Relaxed structures from a DFT study of Co at the Σ5 (310)[001] symmetric tilt grain boundary in fcc Cu

They can include metastable forms and reference structures, such as a clean host or a free molecule. Learned potentials proposed many of the starting structures, and made any amorphous part.

A periodic cell (CoCu159, net moment 1.9 μB), relaxed in r2SCAN with the first 24 atoms held:
160
Lattice="7.1513 5.6536 0 -7.1513 5.6536 0 0 0 23.2678" pbc="T T T"
Cu 0.894 0.896 0
Cu -4.469 4.713 0
Cu -0.894 4.713 0
Cu 2.682 4.714 0
Cu -2.682 6.549 0
Cu 0.894 6.549 0
Cu 4.47 6.549 0
Cu -0.894 10.367 0
Cu -2.681 3.13 1.147
Cu 0.894 3.131 1.147
Cu -2.682 8.784 1.147
Cu 0.894 8.784 1.147
Cu -0.894 1.404 1.563
Cu -4.469 7.059 1.563
Cu -0.894 7.058 1.563
Cu 2.682 7.058 1.563
Cu -0.894 1.404 21.704
Cu -4.469 7.059 21.704
Cu -0.894 7.058 21.704
Cu 2.682 7.058 21.704
Cu -2.681 3.13 22.12
Cu 0.894 3.131 22.12
Cu -2.682 8.784 22.12
Cu 0.894 8.784 22.12
Cu -6.257 5.358 2.099
Cu -2.681 5.357 2.099
Cu 0.894 5.358 2.099
Cu 4.47 5.357 2.099
Cu -4.469 3.697 2.705
Cu -0.893 3.697 2.706
Cu 2.682 3.697 2.706
Cu -0.893 9.35 2.705
Cu 0.894 1.957 3.289
Cu -2.681 7.61 3.29
Cu 0.894 7.611 3.29
Cu 4.471 7.61 3.289
Cu -4.468 5.935 3.828
Cu -0.892 5.935 3.828
Cu 2.683 5.935 3.828
Cu 6.259 5.935 3.827
Cu -2.68 4.243 4.39
Cu 0.895 4.243 4.39
Cu 4.47 4.244 4.389
Cu 0.896 9.898 4.389
Cu -0.892 2.544 4.973
Cu 2.683 2.545 4.971
Cu -0.892 8.2 4.973
Cu 2.685 8.199 4.971
Cu 0.896 0.848 5.537
Cu -2.68 6.498 5.537
Cu 0.896 6.498 5.537
Cu 4.47 6.501 5.537
Cu -4.465 4.813 6.092
Cu -0.891 4.811 6.092
Cu 2.684 4.813 6.093
Cu -0.891 10.469 6.09
Cu -2.68 3.114 6.66
Cu 0.896 3.114 6.66
Cu -2.68 8.768 6.657
Cu 0.897 8.768 6.656
Cu -0.891 1.414 7.241
Cu -4.465 7.07 7.24
Cu -0.89 7.067 7.238
Cu 2.685 7.07 7.24
Cu -6.253 5.379 7.802
Cu -2.679 5.377 7.803
Cu 0.898 5.377 7.803
Cu 4.471 5.38 7.802
Cu -4.469 3.702 8.342
Cu -0.89 3.702 8.341
Cu 2.689 3.702 8.342
Co -0.89 9.353 8.347
Cu 0.898 1.964 8.926
Cu -2.678 7.617 8.926
Cu 0.897 7.616 8.926
Cu 4.473 7.618 8.927
Cu -4.465 5.956 9.533
Cu -0.89 5.957 9.531
Cu 2.685 5.956 9.533
Cu 6.261 5.957 9.533
Cu -2.677 4.255 10.067
Cu 0.898 4.256 10.066
Cu 4.473 4.255 10.072
Cu 0.899 9.91 10.07
Cu -0.889 2.531 10.487
Cu 2.684 2.529 10.488
Cu -0.889 8.177 10.495
Cu 2.686 8.183 10.487
Cu 0.899 0.952 11.637
Cu -4.462 4.768 11.634
Cu -0.889 4.768 11.632
Cu 2.683 4.767 11.634
Cu -2.678 6.604 11.645
Cu 0.898 6.604 11.643
Cu 4.472 6.606 11.637
Cu -0.889 10.421 11.633
Cu -0.889 2.531 12.782
Cu 2.686 2.533 12.782
Cu -0.889 8.188 12.787
Cu 2.688 8.187 12.782
Cu -2.675 4.257 13.199
Cu 0.897 4.256 13.2
Cu 4.473 4.259 13.197
Cu 0.901 9.913 13.198
Cu -4.465 5.958 13.735
Cu -0.89 5.959 13.733
Cu 2.686 5.958 13.735
Cu 6.261 5.957 13.734
Cu 0.898 1.965 14.34
Cu -2.678 7.62 14.34
Cu 0.9 7.62 14.34
Cu 4.475 7.619 14.341
Cu -4.465 3.705 14.927
Cu -0.89 3.704 14.926
Cu 2.684 3.705 14.927
Cu -0.89 9.36 14.927
Cu -6.253 5.381 15.464
Cu -2.677 5.381 15.463
Cu 0.897 5.381 15.463
Cu 4.473 5.38 15.464
Cu -0.891 1.417 16.026
Cu -4.466 7.071 16.026
Cu -0.89 7.072 16.025
Cu 2.686 7.071 16.026
Cu -2.678 3.116 16.608
Cu 0.897 3.116 16.608
Cu -2.679 8.77 16.607
Cu 0.897 8.77 16.607
Cu -4.467 4.815 17.175
Cu -0.892 4.815 17.175
Cu 2.683 4.815 17.175
Cu -0.892 10.469 17.175
Cu 0.897 0.848 17.727
Cu -2.679 6.502 17.727
Cu 0.897 6.502 17.727
Cu 4.472 6.501 17.728
Cu -0.892 2.547 18.295
Cu 2.684 2.547 18.295
Cu -0.892 8.201 18.295
Cu 2.683 8.201 18.295
Cu -2.68 4.246 18.877
Cu 0.895 4.245 18.876
Cu 4.471 4.245 18.876
Cu 0.895 9.899 18.876
Cu -4.469 5.936 19.439
Cu -0.893 5.936 19.439
Cu 2.683 5.936 19.439
Cu 6.258 5.936 19.439
Cu 0.895 1.958 19.976
Cu -2.68 7.612 19.976
Cu 0.895 7.612 19.976
Cu 4.471 7.612 19.976
Cu -4.47 3.698 20.562
Cu -0.894 3.698 20.562
Cu 2.682 3.698 20.562
Cu -0.894 9.351 20.562
Cu -6.257 5.359 21.167
Cu -2.68 5.359 21.167
Cu 0.895 5.359 21.167
Cu 4.471 5.358 21.167

A periodic cell (CoCu159, net moment 1.9 μB), relaxed in r2SCAN with the first 24 atoms held:
160
Lattice="7.1513 5.6536 0 -7.1513 5.6536 0 0 0 23.2678" pbc="T T T"
Cu 0.894 0.896 0
Cu -4.469 4.713 0
Cu -0.894 4.713 0
Cu 2.682 4.714 0
Cu -2.682 6.549 0
Cu 0.894 6.549 0
Cu 4.47 6.549 0
Cu -0.894 10.367 0
Cu -2.681 3.13 1.147
Cu 0.894 3.131 1.147
Cu -2.682 8.784 1.147
Cu 0.894 8.784 1.147
Cu -0.894 1.404 1.563
Cu -4.469 7.059 1.563
Cu -0.894 7.058 1.563
Cu 2.682 7.058 1.563
Cu -0.894 1.404 21.704
Cu -4.469 7.059 21.704
Cu -0.894 7.058 21.704
Cu 2.682 7.058 21.704
Cu -2.681 3.13 22.12
Cu 0.894 3.131 22.12
Cu -2.682 8.784 22.12
Cu 0.894 8.784 22.12
Cu -6.256 5.358 2.099
Cu -2.681 5.357 2.099
Cu 0.894 5.358 2.099
Cu 4.469 5.358 2.099
Cu -4.468 3.698 2.706
Cu -0.893 3.697 2.707
Cu 2.682 3.698 2.706
Cu -0.893 9.352 2.704
Cu 0.894 1.958 3.29
Cu -2.681 7.612 3.29
Cu 0.894 7.612 3.29
Cu 4.47 7.611 3.29
Cu -4.467 5.936 3.828
Cu -0.892 5.935 3.829
Cu 2.682 5.936 3.828
Cu 6.259 5.936 3.828
Cu -2.679 4.244 4.391
Cu 0.894 4.244 4.392
Cu 4.471 4.246 4.389
Cu 0.895 9.899 4.389
Cu -0.891 2.546 4.973
Cu 2.684 2.547 4.972
Cu -0.891 8.202 4.97
Cu 2.684 8.201 4.971
Cu 0.897 0.847 5.538
Cu -2.679 6.502 5.537
Cu 0.895 6.502 5.537
Cu 4.47 6.501 5.538
Cu -4.464 4.815 6.092
Cu -0.891 4.815 6.096
Cu 2.683 4.816 6.092
Cu -0.891 10.469 6.091
Cu -2.679 3.114 6.66
Cu 0.896 3.113 6.66
Cu -2.681 8.772 6.655
Cu 0.898 8.773 6.656
Cu -0.89 1.415 7.241
Cu -4.464 7.071 7.24
Cu -0.89 7.075 7.238
Cu 2.684 7.072 7.24
Cu -6.251 5.38 7.801
Cu -2.673 5.382 7.804
Cu 0.892 5.381 7.804
Cu 4.47 5.38 7.802
Cu -4.463 3.706 8.341
Cu -0.89 3.699 8.343
Cu 2.685 3.706 8.341
Cu -0.89 9.361 8.338
Cu 0.901 1.959 8.928
Cu -2.676 7.628 8.923
Cu 0.896 7.626 8.922
Cu 4.47 7.613 8.928
Cu -4.453 5.958 9.532
Co -0.89 5.963 9.547
Cu 2.674 5.958 9.532
Cu 6.262 5.956 9.528
Cu -2.676 4.249 10.069
Cu 0.897 4.248 10.068
Cu 4.472 4.268 10.069
Cu 0.901 9.921 10.067
Cu -0.889 2.524 10.487
Cu 2.691 2.531 10.487
Cu -0.889 8.204 10.488
Cu 2.681 8.185 10.486
Cu 0.905 0.953 11.63
Cu -4.461 4.767 11.634
Cu -0.888 4.75 11.643
Cu 2.682 4.768 11.634
Cu -2.662 6.6 11.614
Cu 0.883 6.601 11.611
Cu 4.467 6.606 11.631
Cu -0.888 10.434 11.635
Cu -0.888 2.52 12.784
Cu 2.691 2.528 12.781
Cu -0.889 8.184 12.781
Cu 2.683 8.181 12.78
Cu -2.678 4.249 13.203
Cu 0.901 4.25 13.204
Cu 4.474 4.257 13.195
Cu 0.9 9.91 13.196
Cu -4.463 5.955 13.735
Cu -0.89 5.955 13.733
Cu 2.683 5.955 13.736
Cu 6.262 5.953 13.742
Cu 0.901 1.96 14.341
Cu -2.676 7.617 14.342
Cu 0.898 7.617 14.342
Cu 4.473 7.614 14.34
Cu -4.466 3.701 14.926
Cu -0.89 3.701 14.924
Cu 2.687 3.702 14.926
Cu -0.89 9.355 14.925
Cu -6.253 5.377 15.464
Cu -2.678 5.379 15.463
Cu 0.897 5.378 15.463
Cu 4.473 5.378 15.464
Cu -0.89 1.416 16.027
Cu -4.466 7.069 16.027
Cu -0.891 7.069 16.026
Cu 2.685 7.069 16.027
Cu -2.678 3.114 16.607
Cu 0.897 3.114 16.607
Cu -2.678 8.768 16.608
Cu 0.897 8.768 16.608
Cu -4.467 4.813 17.174
Cu -0.892 4.812 17.174
Cu 2.684 4.813 17.174
Cu -0.892 10.467 17.174
Cu 0.897 0.846 17.728
Cu -2.679 6.5 17.727
Cu 0.896 6.5 17.728
Cu 4.472 6.5 17.728
Cu -0.892 2.545 18.296
Cu 2.683 2.546 18.295
Cu -0.892 8.199 18.294
Cu 2.684 8.199 18.295
Cu -2.68 4.244 18.876
Cu 0.895 4.244 18.876
Cu 4.471 4.244 18.876
Cu 0.896 9.898 18.876
Cu -4.468 5.935 19.439
Cu -0.893 5.935 19.439
Cu 2.683 5.935 19.439
Cu 6.259 5.935 19.439
Cu 0.895 1.957 19.977
Cu -2.68 7.611 19.977
Cu 0.895 7.611 19.977
Cu 4.471 7.611 19.977
Cu -4.469 3.697 20.562
Cu -0.894 3.697 20.562
Cu 2.682 3.697 20.562
Cu -0.894 9.35 20.561
Cu -6.256 5.358 21.168
Cu -2.68 5.358 21.167
Cu 0.895 5.358 21.167
Cu 4.471 5.358 21.167

A periodic cell (CoCu159, net moment 2 μB), relaxed in r2SCAN with the first 24 atoms held:
160
Lattice="7.1513 5.6536 0 -7.1513 5.6536 0 0 0 23.2678" pbc="T T T"
Cu 0.894 0.896 0
Cu -4.469 4.713 0
Cu -0.894 4.713 0
Cu 2.682 4.714 0
Cu -2.682 6.549 0
Cu 0.894 6.549 0
Cu 4.47 6.549 0
Cu -0.894 10.367 0
Cu -2.681 3.13 1.147
Cu 0.894 3.131 1.147
Cu -2.682 8.784 1.147
Cu 0.894 8.784 1.147
Cu -0.894 1.404 1.563
Cu -4.469 7.059 1.563
Cu -0.894 7.058 1.563
Cu 2.682 7.058 1.563
Cu -0.894 1.404 21.704
Cu -4.469 7.059 21.704
Cu -0.894 7.058 21.704
Cu 2.682 7.058 21.704
Cu -2.681 3.13 22.12
Cu 0.894 3.131 22.12
Cu -2.682 8.784 22.12
Cu 0.894 8.784 22.12
Cu -6.257 5.358 2.099
Cu -2.682 5.357 2.099
Cu 0.894 5.358 2.1
Cu 4.47 5.357 2.099
Cu -4.469 3.698 2.705
Cu -0.893 3.698 2.706
Cu 2.682 3.697 2.705
Cu -0.894 9.351 2.705
Cu 0.894 1.957 3.29
Cu -2.681 7.61 3.29
Cu 0.894 7.611 3.29
Cu 4.47 7.611 3.29
Cu -4.469 5.936 3.828
Cu -0.893 5.935 3.828
Cu 2.684 5.935 3.828
Cu 6.258 5.935 3.827
Cu -2.681 4.245 4.391
Cu 0.895 4.245 4.39
Cu 4.471 4.243 4.391
Cu 0.894 9.898 4.39
Cu -0.892 2.546 4.971
Cu 2.684 2.546 4.971
Cu -0.891 8.2 4.971
Cu 2.685 8.2 4.971
Cu 0.894 0.847 5.537
Cu -2.68 6.502 5.54
Cu 0.897 6.501 5.537
Cu 4.471 6.5 5.538
Cu -4.468 4.813 6.091
Cu -0.89 4.813 6.091
Cu 2.685 4.814 6.093
Cu -0.892 10.467 6.092
Cu -2.68 3.114 6.658
Cu 0.895 3.115 6.657
Cu -2.68 8.767 6.663
Cu 0.898 8.769 6.657
Cu -0.893 1.416 7.24
Cu -4.468 7.071 7.239
Cu -0.89 7.07 7.239
Cu 2.687 7.07 7.24
Cu -6.256 5.38 7.801
Cu -2.679 5.379 7.8
Cu 0.899 5.38 7.801
Cu 4.473 5.377 7.806
Cu -4.466 3.704 8.341
Cu -0.889 3.704 8.34
Cu 2.684 3.704 8.344
Cu -0.889 9.357 8.343
Cu 0.896 1.966 8.923
Co -2.679 7.618 8.938
Cu 0.899 7.619 8.923
Cu 4.473 7.619 8.927
Cu -4.473 5.959 9.533
Cu -0.884 5.959 9.532
Cu 2.685 5.96 9.534
Cu 6.262 5.96 9.534
Cu -2.678 4.264 10.064
Cu 0.896 4.261 10.068
Cu 4.474 4.257 10.073
Cu 0.9 9.914 10.068
Cu -0.89 2.533 10.486
Cu 2.671 2.534 10.493
Cu -0.876 8.188 10.493
Cu 2.686 8.187 10.487
Cu 0.893 0.95 11.643
Cu -4.463 4.768 11.633
Cu -0.89 4.768 11.634
Cu 2.687 4.769 11.635
Cu -2.678 6.611 11.599
Cu 0.903 6.605 11.643
Cu 4.474 6.606 11.629
Cu -0.889 10.422 11.635
Cu -0.891 2.532 12.781
Cu 2.693 2.53 12.785
Cu -0.894 8.184 12.785
Cu 2.689 8.185 12.781
Cu -2.677 4.257 13.198
Cu 0.9 4.256 13.196
Cu 4.475 4.259 13.2
Cu 0.899 9.909 13.196
Cu -4.465 5.955 13.736
Cu -0.89 5.955 13.736
Cu 2.686 5.957 13.736
Cu 6.261 5.957 13.737
Cu 0.9 1.964 14.338
Cu -2.676 7.617 14.345
Cu 0.898 7.617 14.338
Cu 4.475 7.618 14.341
Cu -4.466 3.703 14.926
Cu -0.889 3.703 14.926
Cu 2.686 3.704 14.927
Cu -0.89 9.357 14.927
Cu -6.253 5.379 15.463
Cu -2.678 5.379 15.464
Cu 0.898 5.379 15.463
Cu 4.474 5.379 15.465
Cu -0.889 1.416 16.026
Cu -4.467 7.07 16.027
Cu -0.889 7.07 16.027
Cu 2.685 7.07 16.026
Cu -2.678 3.115 16.608
Cu 0.897 3.115 16.607
Cu -2.678 8.769 16.609
Cu 0.898 8.768 16.607
Cu -4.467 4.814 17.175
Cu -0.891 4.814 17.175
Cu 2.684 4.814 17.175
Cu -0.891 10.468 17.176
Cu 0.897 0.847 17.728
Cu -2.679 6.5 17.727
Cu 0.897 6.5 17.728
Cu 4.473 6.501 17.727
Cu -0.892 2.546 18.295
Cu 2.683 2.546 18.295
Cu -0.892 8.2 18.295
Cu 2.684 8.2 18.295
Cu -2.68 4.245 18.876
Cu 0.895 4.245 18.876
Cu 4.471 4.245 18.877
Cu 0.896 9.898 18.876
Cu -4.468 5.935 19.439
Cu -0.893 5.935 19.439
Cu 2.683 5.935 19.439
Cu 6.259 5.935 19.439
Cu 0.895 1.958 19.977
Cu -2.68 7.611 19.976
Cu 0.895 7.611 19.976
Cu 4.471 7.611 19.977
Cu -4.469 3.697 20.562
Cu -0.894 3.697 20.562
Cu 2.682 3.697 20.562
Cu -0.893 9.351 20.562
Cu -6.256 5.358 21.167
Cu -2.681 5.358 21.167
Cu 0.895 5.358 21.167
Cu 4.471 5.358 21.168

A periodic cell (CoCu159, net moment 1.9 μB), relaxed in r2SCAN with the first 24 atoms held:
160
Lattice="7.1513 5.6536 0 -7.1513 5.6536 0 0 0 23.2678" pbc="T T T"
Cu 0.894 0.896 0
Cu -4.469 4.713 0
Cu -0.894 4.713 0
Cu 2.682 4.714 0
Cu -2.682 6.549 0
Cu 0.894 6.549 0
Cu 4.47 6.549 0
Cu -0.894 10.367 0
Cu -2.681 3.13 1.147
Cu 0.894 3.131 1.147
Cu -2.682 8.784 1.147
Cu 0.894 8.784 1.147
Cu -0.894 1.404 1.563
Cu -4.469 7.059 1.563
Cu -0.894 7.058 1.563
Cu 2.682 7.058 1.563
Cu -0.894 1.404 21.704
Cu -4.469 7.059 21.704
Cu -0.894 7.058 21.704
Cu 2.682 7.058 21.704
Cu -2.681 3.13 22.12
Cu 0.894 3.131 22.12
Cu -2.682 8.784 22.12
Cu 0.894 8.784 22.12
Cu -6.257 5.357 2.099
Cu -2.681 5.357 2.099
Cu 0.894 5.357 2.099
Cu 4.47 5.357 2.1
Cu -4.469 3.696 2.706
Cu -0.893 3.696 2.706
Cu 2.682 3.696 2.706
Cu -0.893 9.35 2.706
Cu 0.894 1.956 3.29
Cu -2.681 7.61 3.29
Cu 0.894 7.61 3.29
Cu 4.47 7.61 3.289
Cu -4.469 5.934 3.827
Cu -0.892 5.934 3.828
Cu 2.683 5.934 3.828
Cu 6.259 5.934 3.828
Cu -2.68 4.243 4.39
Cu 0.895 4.242 4.39
Cu 4.471 4.242 4.392
Cu 0.895 9.896 4.39
Cu -0.893 2.544 4.972
Cu 2.684 2.544 4.972
Cu -0.892 8.197 4.972
Cu 2.685 8.198 4.972
Cu 0.895 0.846 5.538
Cu -2.68 6.498 5.537
Cu 0.896 6.499 5.538
Cu 4.471 6.497 5.536
Cu -4.466 4.813 6.092
Cu -0.892 4.812 6.092
Cu 2.684 4.811 6.09
Cu -0.89 10.464 6.09
Cu -2.68 3.112 6.658
Cu 0.895 3.113 6.658
Cu -2.68 8.764 6.663
Cu 0.898 8.766 6.658
Cu -0.893 1.413 7.239
Cu -4.465 7.069 7.241
Cu -0.891 7.068 7.24
Cu 2.688 7.066 7.239
Cu -6.253 5.377 7.8
Cu -2.678 5.376 7.802
Cu 0.897 5.377 7.8
Cu 4.473 5.372 7.803
Cu -4.463 3.7 8.34
Cu -0.892 3.7 8.34
Cu 2.687 3.703 8.341
Cu -0.891 9.357 8.341
Cu 0.895 1.961 8.921
Cu -2.678 7.613 8.933
Cu 0.902 7.615 8.921
Cu 4.474 7.61 8.929
Cu -4.467 5.953 9.53
Cu -0.888 5.953 9.529
Cu 2.686 5.956 9.536
Cu 6.263 5.956 9.535
Cu -2.677 4.255 10.067
Cu 0.897 4.255 10.062
Co 4.475 4.255 10.095
Cu 0.9 9.908 10.062
Cu -0.887 2.531 10.487
Cu 2.675 2.526 10.484
Cu -0.878 8.179 10.484
Cu 2.684 8.185 10.487
Cu 0.904 0.955 11.637
Cu -4.465 4.769 11.632
Cu -0.888 4.768 11.632
Cu 2.669 4.77 11.64
Cu -2.677 6.611 11.625
Cu 0.894 6.608 11.638
Cu 4.474 6.6 11.634
Cu -0.87 10.424 11.639
Cu -0.89 2.534 12.782
Cu 2.69 2.536 12.779
Cu -0.89 8.19 12.779
Cu 2.689 8.188 12.783
Cu -2.676 4.259 13.196
Cu 0.892 4.259 13.208
Cu 4.476 4.266 13.185
Cu 0.907 9.913 13.208
Cu -4.462 5.961 13.734
Cu -0.893 5.961 13.733
Cu 2.683 5.96 13.737
Cu 6.264 5.96 13.737
Cu 0.901 1.967 14.338
Cu -2.676 7.625 14.34
Cu 0.898 7.62 14.338
Cu 4.475 7.621 14.342
Cu -4.462 3.705 14.929
Cu -0.893 3.705 14.928
Cu 2.687 3.707 14.924
Cu -0.891 9.36 14.924
Cu -6.252 5.382 15.465
Cu -2.677 5.384 15.462
Cu 0.897 5.383 15.465
Cu 4.474 5.381 15.462
Cu -0.89 1.418 16.026
Cu -4.465 7.073 16.026
Cu -0.89 7.073 16.026
Cu 2.686 7.072 16.026
Cu -2.678 3.118 16.61
Cu 0.898 3.117 16.606
Cu -2.678 8.771 16.607
Cu 0.898 8.771 16.607
Cu -4.466 4.817 17.175
Cu -0.892 4.817 17.175
Cu 2.684 4.816 17.174
Cu -0.891 10.469 17.174
Cu 0.898 0.849 17.727
Cu -2.679 6.503 17.727
Cu 0.897 6.503 17.727
Cu 4.473 6.502 17.727
Cu -0.892 2.547 18.295
Cu 2.684 2.548 18.294
Cu -0.892 8.201 18.295
Cu 2.684 8.201 18.295
Cu -2.68 4.247 18.877
Cu 0.895 4.246 18.876
Cu 4.471 4.246 18.876
Cu 0.896 9.9 18.876
Cu -4.468 5.937 19.439
Cu -0.893 5.937 19.439
Cu 2.683 5.936 19.438
Cu 6.259 5.936 19.438
Cu 0.895 1.959 19.976
Cu -2.68 7.613 19.976
Cu 0.895 7.612 19.976
Cu 4.471 7.612 19.976
Cu -4.469 3.698 20.562
Cu -0.894 3.698 20.562
Cu 2.682 3.698 20.562
Cu -0.894 9.351 20.562
Cu -6.256 5.359 21.168
Cu -2.68 5.359 21.167
Cu 0.895 5.359 21.167
Cu 4.471 5.359 21.167

A periodic cell (CoCu159, net moment 2 μB), relaxed in r2SCAN with the first 24 atoms held:
160
Lattice="7.1513 5.6536 0 -7.1513 5.6536 0 0 0 23.2678" pbc="T T T"
Cu 0.894 0.896 0
Cu -4.469 4.713 0
Cu -0.894 4.713 0
Cu 2.682 4.714 0
Cu -2.682 6.549 0
Cu 0.894 6.549 0
Cu 4.47 6.549 0
Cu -0.894 10.367 0
Cu -2.681 3.13 1.147
Cu 0.894 3.131 1.147
Cu -2.682 8.784 1.147
Cu 0.894 8.784 1.147
Cu -0.894 1.404 1.563
Cu -4.469 7.059 1.563
Cu -0.894 7.058 1.563
Cu 2.682 7.058 1.563
Cu -0.894 1.404 21.704
Cu -4.469 7.059 21.704
Cu -0.894 7.058 21.704
Cu 2.682 7.058 21.704
Cu -2.681 3.13 22.12
Cu 0.894 3.131 22.12
Cu -2.682 8.784 22.12
Cu 0.894 8.784 22.12
Cu -6.256 5.357 2.097
Cu -2.682 5.358 2.099
Cu 0.894 5.358 2.099
Cu 4.47 5.357 2.098
Cu -4.469 3.697 2.705
Cu -0.893 3.698 2.704
Cu 2.682 3.698 2.705
Cu -0.893 9.351 2.706
Cu 0.894 1.958 3.289
Cu -2.681 7.611 3.29
Cu 0.894 7.611 3.29
Cu 4.47 7.611 3.289
Cu -4.469 5.936 3.827
Cu -0.893 5.936 3.828
Cu 2.683 5.936 3.827
Cu 6.259 5.935 3.825
Cu -2.681 4.245 4.389
Cu 0.894 4.245 4.389
Cu 4.47 4.244 4.39
Cu 0.895 9.898 4.389
Cu -0.892 2.548 4.971
Cu 2.683 2.546 4.971
Cu -0.892 8.2 4.972
Cu 2.686 8.2 4.971
Cu 0.891 0.846 5.535
Cu -2.682 6.501 5.537
Cu 0.896 6.501 5.537
Cu 4.475 6.5 5.535
Cu -4.467 4.815 6.091
Cu -0.891 4.816 6.092
Cu 2.684 4.815 6.091
Cu -0.891 10.466 6.091
Cu -2.678 3.117 6.657
Cu 0.894 3.116 6.657
Cu -2.683 8.768 6.655
Cu 0.899 8.768 6.655
Cu -0.891 1.418 7.239
Cu -4.474 7.069 7.234
Cu -0.891 7.07 7.239
Cu 2.693 7.07 7.234
Cu -6.256 5.378 7.8
Cu -2.679 5.382 7.801
Cu 0.898 5.382 7.801
Cu 4.474 5.378 7.8
Cu -4.461 3.705 8.338
Cu -0.89 3.71 8.343
Cu 2.68 3.705 8.338
Cu -0.89 9.345 8.338
Cu 0.895 1.965 8.925
Cu -2.689 7.619 8.92
Cu 0.908 7.619 8.919
Cu 4.476 7.62 8.925
Cu -4.471 5.958 9.529
Cu -0.889 5.977 9.535
Cu 2.691 5.958 9.529
Cu 6.261 5.953 9.53
Cu -2.676 4.263 10.068
Cu 0.898 4.263 10.067
Cu 4.474 4.252 10.06
Cu 0.898 9.907 10.061
Cu -0.889 2.531 10.485
Cu 2.683 2.533 10.485
Co -0.89 8.208 10.53
Cu 2.689 8.188 10.486
Cu 0.902 0.957 11.633
Cu -4.469 4.769 11.632
Cu -0.888 4.774 11.631
Cu 2.693 4.768 11.631
Cu -2.679 6.613 11.617
Cu 0.902 6.613 11.62
Cu 4.47 6.612 11.634
Cu -0.889 10.435 11.639
Cu -0.887 2.53 12.779
Cu 2.693 2.529 12.781
Cu -0.887 8.175 12.818
Cu 2.683 8.184 12.781
Cu -2.678 4.255 13.193
Cu 0.903 4.254 13.193
Cu 4.479 4.252 13.2
Cu 0.897 9.907 13.199
Cu -0.888 5.947 13.741
Cu -4.466 5.954 13.735
Cu 2.688 5.954 13.734
Cu 6.262 5.959 13.742
Cu 0.903 1.963 14.339
Cu 4.473 7.618 14.338
Cu -2.682 7.614 14.35
Cu 0.906 7.614 14.351
Cu -4.465 3.702 14.927
Cu -0.889 3.7 14.924
Cu 2.687 3.702 14.926
Cu -0.889 9.36 14.939
Cu -6.252 5.379 15.465
Cu -2.678 5.376 15.464
Cu 0.9 5.376 15.464
Cu 4.473 5.379 15.465
Cu -0.889 1.416 16.027
Cu -4.467 7.068 16.029
Cu -0.889 7.069 16.026
Cu 2.688 7.068 16.03
Cu -2.677 3.113 16.608
Cu 0.898 3.113 16.608
Cu -2.68 8.769 16.611
Cu 0.9 8.769 16.611
Cu -4.466 4.813 17.176
Cu -0.891 4.813 17.174
Cu 2.684 4.813 17.176
Cu -0.891 10.469 17.18
Cu 0.897 0.846 17.729
Cu -2.678 6.5 17.728
Cu 0.897 6.5 17.728
Cu 4.473 6.5 17.73
Cu -0.891 2.545 18.296
Cu 2.683 2.546 18.297
Cu -0.892 8.199 18.295
Cu 2.685 8.199 18.297
Cu -2.679 4.244 18.877
Cu 0.895 4.244 18.877
Cu 4.471 4.244 18.878
Cu 0.896 9.898 18.878
Cu -4.467 5.935 19.439
Cu -0.893 5.935 19.439
Cu 2.683 5.935 19.439
Cu 6.259 5.936 19.441
Cu 0.896 1.957 19.977
Cu -2.68 7.611 19.977
Cu 0.895 7.611 19.977
Cu 4.471 7.611 19.977
Cu -4.469 3.697 20.563
Cu -0.894 3.697 20.563
Cu 2.682 3.697 20.563
Cu -0.893 9.351 20.563
Cu -6.256 5.358 21.168
Cu -2.681 5.358 21.167
Cu 0.895 5.358 21.167
Cu 4.471 5.358 21.168
